Relaxed crystal structures

Mo15Se19 (R-3c), relaxed in r2SCAN:
{"group": "R-3c", "cell": {"a": 9.647, "c": 59.134}, "sites": [["Mo", "18e", 0.1592, 0, 0.25], ["Mo", "36f", 0.0114, 0.164, 0.7113], ["Mo", "36f", 0.0192, 0.1671, 0.9803], ["Se", "12c", 0, 0, 0.0539], ["Se", "12c", 0, 0, 0.1772], ["Se", "18e", 0.6904, 0, 0.25], ["Se", "36f", 0.0083, 0.3744, 0.6825], ["Se", "36f", 0.01, 0.37, 0.9517]]}

Cu2Mo3Se4 (P-1), relaxed in r2SCAN:
{"group": "P-1", "cell": {"a": 6.889, "b": 6.913, "c": 7.975, "alpha": 74.23, "beta": 75.21, "gamma": 85.88}, "sites": [["Cu", "2i", 0.1336, 0.2322, 0.4192], ["Cu", "2i", 0.2315, 0.8656, 0.4823], ["Mo", "2i", -0.0002, 0.0007, 0.7652], ["Mo", "2i", 0.0761, 0.7251, 0.0441], ["Mo", "2i", 0.2732, 0.0747, 0.9202], ["Se", "2i", 0.1904, 0.3491, 0.6546], ["Se", "2i", 0.2045, 0.338, 0.1024], ["Se", "2i", 0.34, 0.7939, 0.1997], ["Se", "2i", 0.3465, 0.8058, 0.7453]]}

Ni2Mo3Se4 (P-1), relaxed in r2SCAN:
{"group": "P-1", "cell": {"a": 6.865, "b": 6.883, "c": 8.008, "alpha": 73.16, "beta": 74.23, "gamma": 85.5}, "sites": [["Ni", "2i", 0.1208, 0.2306, 0.4181], ["Ni", "2i", 0.2288, 0.8788, 0.4776], ["Mo", "2i", 0.001, 0.0024, 0.7627], ["Mo", "2i", 0.0779, 0.7253, 0.0453], ["Mo", "2i", 0.2742, 0.0775, 0.9165], ["Se", "2i", 0.1898, 0.3541, 0.6458], ["Se", "2i", 0.2045, 0.3382, 0.0986], ["Se", "2i", 0.3391, 0.7919, 0.2006], ["Se", "2i", 0.3511, 0.8121, 0.7382]]}

Rb3Mo15Se17 (P63/m), relaxed in r2SCAN:
{"group": "P6_3/m", "cell": {"a": 9.642, "c": 21.06}, "sites": [["Rb", "2c", "1/3", "2/3", 0.25], ["Rb", "4e", 0, 0, 0.1371], ["Mo", "6h", 0.5182, 0.1678, 0.25], ["Mo", "12i", 0.167, 0.6466, 0.5355], ["Mo", "12i", 0.1829, 0.5007, 0.6434], ["Se", "4f", "1/3", "2/3", 0.0605], ["Se", "6h", 0.3345, 0.2974, 0.25], ["Se", "12i", 0.0065, 0.6343, 0.6427], ["Se", "12i", 0.0412, 0.337, 0.5436]]}

Mo3Se3Br (R-3), relaxed in r2SCAN:
{"group": "R-3", "cell": {"a": 10.053, "c": 10.917}, "sites": [["Mo", "18f", 0.0146, 0.1607, 0.4015], ["Br", "6c", 0, 0, 0.2051], ["Se", "18f", 0.0215, 0.3876, 0.2614]]}
